Relaxed surfaces of CuAl3P2Se2 (P-4m2)

Miller indices refer to the conventional cell with roughly a = 3.9 Å, c = 11.2 Å. A slab's termination, or an adsorbate's site, needn't be the most stable one. Unless it was free, the lattice is the bulk crystal's, which may come from another functional.

A (001) slab (12 Al, 4 Cu, 8 P and 8 Se atoms), relaxed in r2SCAN+rVV10 with the first 18 atoms held:
32
Lattice="5.4854 0 0 0 5.4854 0 0 0 36.3125" pbc="T T F"
Al 0 0 12.613
Al 2.743 2.743 12.613
P 4.114 1.371 13.975
P 1.371 4.114 13.975
Al 2.743 0 15.325
Al 0 2.743 15.325
Se 1.371 1.371 16.753
Se 4.114 4.114 16.753
Cu 0 0 18.156
Cu 2.743 2.743 18.156
Se 4.114 1.371 19.559
Se 1.371 4.114 19.559
Al 2.743 0 20.988
Al 0 2.743 20.988
P 1.371 1.371 22.337
P 4.114 4.114 22.337
Al 0 0 23.699
Al 2.743 2.743 23.699
Cu 0 0 8.278
Se 3.923 1.562 8.414
Se 1.562 3.923 8.414
Al 2.743 0 9.876
Al 0 2.743 9.876
P 1.361 1.361 11.246
P 4.124 4.124 11.246
P 4.104 1.382 25.066
P 1.382 4.104 25.066
Al 2.743 0 26.437
Al 0 2.743 26.437
Se 1.18 1.18 27.898
Se 4.305 4.305 27.898
Cu 2.743 2.743 28.034
